Relaxed structures from a DFT study of the reaction SiH2* → SiH* + H* (decomposition of an adsorbed fragment; the group's H moves to a surface Ge atom that is two bonds from its site) bridging the two atoms of one dimer (Ge and Ge) on otherwise clean Ge(001)-2×1, strained by −3.0% in its plane

They can include metastable forms and reference structures, such as a clean host or a free molecule. Learned potentials proposed many of the starting structures, and made any amorphous part.

A slab (Ge112H34Si), relaxed in r2SCAN+rVV10 with the first 64 atoms held:
147
Lattice="15.5209 0 0 0 15.5209 0 0 0 25" pbc="T T F"
H 1.94 0.792 6
H 5.82 0.792 6
H 9.701 0.792 6
H 13.581 0.792 6
H 1.94 3.088 6
H 5.82 3.088 6
H 9.701 3.088 6
H 13.581 3.088 6
H 1.94 4.672 6
H 5.82 4.672 6
H 9.701 4.672 6
H 13.581 4.672 6
H 1.94 6.968 6
H 5.82 6.968 6
H 9.701 6.968 6
H 13.581 6.968 6
H 1.94 8.552 6
H 5.82 8.552 6
H 9.701 8.552 6
H 13.581 8.552 6
H 1.94 10.849 6
H 5.82 10.849 6
H 9.701 10.849 6
H 13.581 10.849 6
H 1.94 12.433 6
H 5.82 12.433 6
H 9.701 12.433 6
H 13.581 12.433 6
H 1.94 14.729 6
H 5.82 14.729 6
H 9.701 14.729 6
H 13.581 14.729 6
Ge 1.94 1.94 7.026
Ge 5.82 1.94 7.026
Ge 9.701 1.94 7.026
Ge 13.581 1.94 7.026
Ge 1.94 5.82 7.026
Ge 5.82 5.82 7.026
Ge 9.701 5.82 7.026
Ge 13.581 5.82 7.026
Ge 1.94 9.701 7.026
Ge 5.82 9.701 7.026
Ge 9.701 9.701 7.026
Ge 13.581 9.701 7.026
Ge 1.94 13.581 7.026
Ge 5.82 13.581 7.026
Ge 9.701 13.581 7.026
Ge 13.581 13.581 7.026
Ge 0 1.94 8.47
Ge 3.88 1.94 8.47
Ge 7.76 1.94 8.47
Ge 11.641 1.94 8.47
Ge 0 5.82 8.47
Ge 3.88 5.82 8.47
Ge 7.76 5.82 8.47
Ge 11.641 5.82 8.47
Ge 0 9.701 8.47
Ge 3.88 9.701 8.47
Ge 7.76 9.701 8.47
Ge 11.641 9.701 8.47
Ge 0 13.581 8.47
Ge 3.88 13.581 8.47
Ge 7.76 13.581 8.47
Ge 11.641 13.581 8.47
Ge 3.899 -0.001 9.908
Ge 7.708 0 9.917
Ge 15.469 0 9.912
Ge 3.934 3.878 9.912
Ge 7.741 3.88 9.908
Ge 11.689 3.88 9.91
Ge 15.508 3.88 9.905
Ge 3.896 7.76 9.906
Ge 7.72 7.76 9.919
Ge 11.657 7.761 9.911
Ge 15.467 7.762 9.914
Ge 3.927 11.643 9.908
Ge 7.745 11.639 9.907
Ge 11.688 11.639 9.92
Ge 15.505 11.643 9.904
Ge 11.656 15.519 9.905
Ge 1.923 0 11.274
Ge 1.959 3.881 11.276
Ge 9.718 3.872 11.274
Ge 1.922 7.76 11.275
Ge 9.693 7.757 11.298
Ge 1.956 11.643 11.275
Ge 9.71 11.623 11.287
Ge 9.688 15.516 11.278
Ge 5.793 0.005 11.439
Ge 13.554 0 11.427
Ge 5.843 3.868 11.434
Ge 13.606 3.882 11.421
Ge 5.798 7.759 11.425
Ge 13.555 7.775 11.435
Ge 5.841 11.654 11.419
Ge 13.611 11.651 11.429
Ge 1.936 1.94 12.698
Ge 9.656 1.935 12.69
Ge 1.938 5.821 12.703
Ge 9.685 5.806 12.699
Ge 1.942 9.702 12.696
Ge 9.736 9.682 12.735
Ge 1.939 13.582 12.701
Ge 9.698 13.571 12.7
Ge 5.827 1.935 12.936
Ge 13.591 1.943 12.905
Ge 5.8 5.819 12.903
Ge 13.591 5.818 12.899
Ge 5.793 9.712 12.888
Ge 13.582 9.722 12.918
Ge 5.818 13.581 12.921
Ge 13.581 13.588 12.917
Ge 11.569 5.813 14.248
Ge 0.066 1.801 14.305
Ge 7.846 1.828 14.303
Ge 11.565 2.001 14.258
Ge 3.808 2.08 14.302
Ge 3.81 5.682 14.309
Ge 7.821 5.8 14.252
Ge 0.063 5.961 14.303
Ge 0.069 9.568 14.295
Ge 7.8 9.686 14.265
Ge 3.809 9.844 14.305
Ge 11.587 9.856 14.316
Ge 3.811 13.446 14.306
Ge 11.573 13.444 14.301
Ge 0.066 13.721 14.305
Ge 7.825 13.728 14.311
Ge 2.9 0.004 15.125
Ge 0.97 3.882 15.122
Ge 2.901 7.763 15.121
Ge 0.978 11.643 15.122
Ge 10.612 15.492 15.131
Ge 8.791 11.692 15.164
Ge 8.395 3.838 15.537
Ge 11.129 7.801 15.512
Ge 10.9 3.909 15.62
Ge 8.335 7.739 15.589
Ge 0.529 -0.001 15.977
Ge 8.248 0.017 15.973
Ge 3.34 3.878 15.976
Ge 0.527 7.768 15.971
Ge 3.347 11.646 15.977
Ge 11.159 11.652 15.993
H 7.83 3.877 16.965
Si 9.778 7.727 17.471
H 9.736 9.241 17.603
